Relaxed crystal structures

Ba4Nb2O9 (Imm2), relaxed in r2SCAN:
{"group": "Imm2", "cell": {"a": 8.497, "b": 5.989, "c": 10.212}, "sites": [["Ba", "2a", 0, 0, 0.696], ["Ba", "2b", 0, 0.5, 0.1625], ["Ba", "4c", 0.254, 0, 0.3476], ["Nb", "4c", 0.18, 0, 0.0126], ["O", "2a", 0, 0, 0.1676], ["O", "4d", 0, 0.2277, 0.9323], ["O", "4c", 0.2786, 0, 0.8494], ["O", "8e", 0.2776, 0.2437, 0.0927]]}

Ba4Nb2O9 (Cm), relaxed in r2SCAN:
{"group": "Cm", "cell": {"a": 11.913, "b": 8.42, "c": 6.01, "beta": 120.25}, "sites": [["Ba", "2a", 0, 0, 0], ["Ba", "2a", 0.4676, 0, 0.9674], ["Ba", "4b", 0.1509, 0.2456, 0.6552], ["Nb", "4b", 0.3169, 0.1814, 0.3214], ["O", "2a", 0.2288, 0, 0.4486], ["O", "2a", 0.2481, 0, 0.0179], ["O", "2a", 0.4683, 0, 0.496], ["O", "4b", 0.1557, 0.2796, 0.1136], ["O", "4b", 0.3719, 0.2803, 0.64], ["O", "4b", 0.4204, 0.2793, 0.2081]]}
